Relaxed structures: Fm-3m RbI(100) on P-421m BaTe3(001)

5 cells of RbI(100) on 2 of BaTe3(001), with [031] along [110]; the film is strained by −2.5% and −2.5% in the plane and +0.4% along its normal. The learned potential PET-MAD placed the film on the substrate, for up to three pairs of terminations. DFT then relaxed up to 6 Å on each side of the interface, with the rest of the substrate held and the rest of the film rigid, and the same atoms of each slab alone.

The interface (20 Ba, 25 I, 25 Rb and 60 Te atoms), relaxed in r2SCAN+rVV10:
130
Lattice="7.9709 7.9709 0 -7.9709 7.9709 0 0 0 53.76" pbc="T T F"
Te -1.604 2.402 6.939
Te 1.576 5.581 6.94
Te -1.604 10.373 6.939
Te 1.576 13.551 6.94
Te -0.013 3.99 8.59
Te -0.013 11.961 8.59
Ba -0.004 0.017 9.024
Ba -3.996 4.002 9.025
Ba 3.975 4.002 9.025
Ba -0.004 7.987 9.024
Te -3.98 7.982 9.795
Te 3.991 7.982 9.795
Te -1.648 2.346 11.331
Te 1.638 5.632 11.33
Te -2.316 6.306 11.287
Te 5.655 6.306 11.287
Te -5.657 9.646 11.288
Te 2.314 9.646 11.288
Te -1.648 10.317 11.331
Te 1.638 13.603 11.33
Te 0 3.985 12.954
Te 0 11.956 12.954
Ba 0 0 13.492
Ba -3.985 3.985 13.492
Ba 3.985 3.985 13.492
Ba 0 7.971 13.492
Te -3.985 7.971 14.029
Te 3.985 7.971 14.029
Te -1.601 2.385 15.721
Te 1.601 5.586 15.721
Te -2.385 6.37 15.689
Te 5.586 6.37 15.689
Te -5.586 9.572 15.689
Te 2.385 9.572 15.689
Te -1.601 10.356 15.721
Te 1.601 13.557 15.721
Te 0 3.985 17.381
Te 0 11.956 17.381
Ba 0 0 17.918
Ba -3.985 3.985 17.918
Ba 3.985 3.985 17.918
Ba 0 7.971 17.918
Te -3.985 7.971 18.456
Te 3.985 7.971 18.456
Te -1.601 2.385 20.147
Te 1.601 5.586 20.147
Te -2.385 6.37 20.116
Te 5.586 6.37 20.116
Te -5.586 9.572 20.116
Te 2.385 9.572 20.116
Te -1.601 10.356 20.147
Te 1.601 13.557 20.147
Te 0 3.985 21.807
Te 0 11.956 21.807
Ba 0 0 22.345
Ba -3.985 3.985 22.345
Ba 3.985 3.985 22.345
Ba 0 7.971 22.345
Te -3.985 7.971 22.882
Te 3.985 7.971 22.882
Te -2.395 6.3 24.477
Te 5.632 6.394 24.531
Te -5.567 9.629 24.515
Te 2.32 9.556 24.483
Te 1.653 5.621 24.645
Te -1.639 10.32 24.634
Te 1.637 13.62 24.641
Te -1.638 2.328 24.674
Te 0.017 3.981 26.167
Te -0.008 11.974 26.151
Ba 4.087 4.124 26.88
Ba -0.216 7.841 26.871
Ba -7.784 8.055 26.918
Ba 3.865 11.781 26.858
Te -3.954 8.016 27.189
Te 3.949 7.935 27.292
Te 2.173 9.456 28.804
Te -2.638 6.224 28.875
Te 5.698 6.549 28.98
Te -5.372 9.634 28.983
I -0.084 13.577 31.845
Rb -4.883 7.329 31.974
Rb -3.431 12.073 32.046
I -3.339 4.021 32.134
Rb 6.108 8.748 32.113
I -1.733 9.016 32.106
I 1.234 2.586 32.164
Rb -0.288 5.795 32.183
I 2.928 7.188 32.337
Rb 1.49 10.415 32.305
I -4.981 7.262 35.705
Rb -0.19 13.634 35.697
Rb 1.397 2.489 35.798
Rb -3.376 4.066 35.789
I -0.212 5.676 35.823
I 6.187 8.838 35.782
Rb -1.796 8.864 35.776
I -3.374 12.043 35.755
Rb 2.989 7.247 35.877
I 1.401 10.455 35.877
I 1.4 2.471 39.459
I -3.383 4.065 39.459
Rb -0.194 5.659 39.459
Rb -4.977 7.253 39.459
I 2.994 7.253 39.459
I -1.789 8.847 39.459
Rb 6.182 8.847 39.459
Rb 1.4 10.441 39.459
Rb -3.383 12.036 39.459
I -0.194 13.63 39.459
Rb 1.411 2.48 43.135
Rb -3.372 4.074 43.135
I -0.197 5.662 43.127
I -4.979 7.257 43.127
Rb 3.005 7.263 43.135
Rb -1.777 8.857 43.135
I 6.18 8.851 43.127
I 1.397 10.445 43.127
I -3.385 12.039 43.127
Rb -0.183 13.639 43.135
I 1.401 2.474 46.806
I -3.381 4.069 46.806
Rb -0.192 5.663 46.787
Rb -4.974 7.257 46.787
I 2.995 7.257 46.806
I -1.787 8.851 46.806
Rb 6.185 8.851 46.787
Rb 1.402 10.445 46.787
Rb -3.38 12.039 46.787
I -0.193 13.634 46.806

The strained slab of Fm-3m RbI(100) alone (25 I and 25 Rb atoms), relaxed in r2SCAN+rVV10:
50
Lattice="7.9709 7.9709 0 -7.9709 7.9709 0 0 0 28" pbc="T T F"
I 1.408 2.501 6.646
I -1.784 8.871 6.648
I -0.195 13.662 6.643
I -3.378 4.094 6.651
Rb -0.186 5.679 6.706
Rb -4.974 7.274 6.697
I 2.999 7.289 6.669
Rb 6.195 8.88 6.7
Rb 1.402 10.47 6.729
Rb -3.373 12.058 6.69
Rb 1.411 2.469 10.336
Rb -3.375 4.063 10.336
I -4.972 7.252 10.347
Rb 3.004 7.251 10.35
Rb -1.782 8.843 10.335
I 6.191 8.851 10.35
I -3.374 12.036 10.342
Rb -0.188 13.63 10.326
I -0.187 5.659 10.352
I 1.405 10.443 10.365
I 1.403 2.454 14.01
I -3.38 4.049 14.01
Rb -0.191 5.643 14.01
Rb -4.974 7.237 14.01
I 2.997 7.237 14.01
I -1.785 8.831 14.01
Rb 6.186 8.831 14.01
Rb 1.403 10.425 14.01
Rb -3.38 12.019 14.01
I -0.191 13.614 14.01
Rb 1.414 2.464 17.686
Rb -3.368 4.058 17.686
I -0.194 5.646 17.679
I -4.976 7.24 17.679
Rb 3.008 7.247 17.686
Rb -1.774 8.841 17.686
I 6.183 8.835 17.679
I 1.4 10.429 17.679
I -3.382 12.023 17.679
Rb -0.18 13.623 17.686
Rb -0.189 5.646 21.338
Rb -4.971 7.241 21.338
Rb 6.188 8.835 21.338
Rb 1.405 10.429 21.338
Rb -3.377 12.023 21.338
I 1.404 2.458 21.357
I -3.378 4.052 21.357
I 2.998 7.241 21.357
I -1.784 8.835 21.357
I -0.19 13.617 21.357
